Relaxed surfaces of LiNaCdSiTe4 (I-4)

Miller indices refer to the conventional cell with roughly a = 6.8 Å, c = 10.7 Å. A slab's termination, or an adsorbate's site, needn't be the most stable one. Unless it was free, the lattice is the bulk crystal's, which may come from another functional.

A (101) slab (3 Cd, 3 Li, 3 Na, 3 Si and 12 Te atoms), relaxed in r2SCAN+rVV10 with the first 11 atoms held:
24
Lattice="6.9151 0 0 -3.4576 6.3789 0 0 0 31.3658" pbc="T T F"
Na 0 4.883 12.333
Te 2.006 2.673 13.221
Cd 0 0.757 13.786
Te -1.944 4.952 14.765
Si 3.458 3.009 15.239
Te 4.909 1.032 15.765
Li 0 5.262 16.692
Te 1.944 3.379 17.205
Na 0 1.135 18.145
Te -1.452 5.304 19.032
Cd 3.458 3.387 19.597
Te 5.389 0.273 7.461
Cd 0.386 4.721 8.631
Te 1.658 2.247 8.855
Si 0.017 0.441 9.38
Te -2.044 4.776 9.965
Li 3.504 2.555 10.806
Te 5.445 0.723 11.429
Te 4.971 1.135 20.673
Si 0.001 5.516 21.121
Li 0.665 0.745 21.358
Te 1.453 3.489 21.578
Na 4.228 3.096 23.041
Te -1.292 5.884 23.205

A (100) slab (4 Cd, 4 Li, 4 Na, 4 Si and 16 Te atoms), relaxed in r2SCAN+rVV10 with the first 12 atoms held:
32
Lattice="6.9151 0 0 0 10.7213 0 0 0 28.2199" pbc="T T F"
Cd 3.458 0 12.381
Si 0 2.68 12.381
Li 3.458 5.361 12.381
Na 0 8.041 12.381
Te 5.401 4.056 13.833
Te 1.452 1.304 13.895
Te 2.006 6.665 14.325
Te 4.971 9.417 14.387
Li 0 0 15.839
Na 3.458 2.68 15.839
Cd 0 5.361 15.839
Si 3.458 8.041 15.839
Te 1.904 6.785 7.28
Te 4.544 9.876 7.359
Si 3.339 8.224 8.707
Na 2.868 1.393 8.942
Cd 0.3 5.918 9.311
Li 6.209 9.659 9.437
Te 4.836 6.884 10.358
Te 1.864 9.431 10.403
Te 5.458 1.304 10.841
Te 1.585 3.909 10.838
Te 4.915 6.665 17.379
Te 1.873 9.269 17.382
Te 1.594 4.071 17.817
Te 5.536 1.523 17.862
Li 4.164 4.298 18.783
Cd 3.157 0.557 18.909
Na 0.59 6.753 19.278
Si 0.118 2.863 19.513
Te 1.554 1.424 20.94
Te 5.829 4.516 20.861

A (211) slab (4 Cd, 4 Li, 4 Na, 4 Si and 16 Te atoms), relaxed in r2SCAN+rVV10 with the first 13 atoms held:
32
Lattice="7.2557 0 0 -2.63 11.8897 0 0 0 26.1785" pbc="T T F"
Te 3.306 7.579 11.263
Cd 0.665 8.597 11.34
Te 3.231 3.281 11.576
Na 0.333 4.298 12.083
Te -0.048 11.217 12.14
Li 0 0 12.826
Te -0.533 7.006 13.353
Si 4.293 7.591 13.569
Te 6.601 2.275 14.234
Cd 3.96 3.293 14.311
Te 3.897 9.867 14.547
Te 3.247 5.913 15.112
Na 0.998 10.884 15.054
Te 2.942 6.144 7.36
Te 2.797 1.062 8.217
Si 0.797 6.521 8.31
Te -0.058 8.787 8.543
Na 3.769 9.213 8.675
Cd 0.467 2.149 9.119
Te -0.694 4.704 9.055
Li 3.9 5.297 9.844
Te 6.065 0.25 10.335
Si 3.645 0.989 10.561
Li 0.587 6.845 16.021
Te 2.756 1.805 16.415
Si 0.269 2.406 16.603
Cd -1.926 10.299 16.938
Te 0.43 9.185 17.576
Na 4.145 4.417 17.738
Te -0.009 4.601 17.686
Te 6.636 0.587 18.125
Li 1.305 11.691 18.097
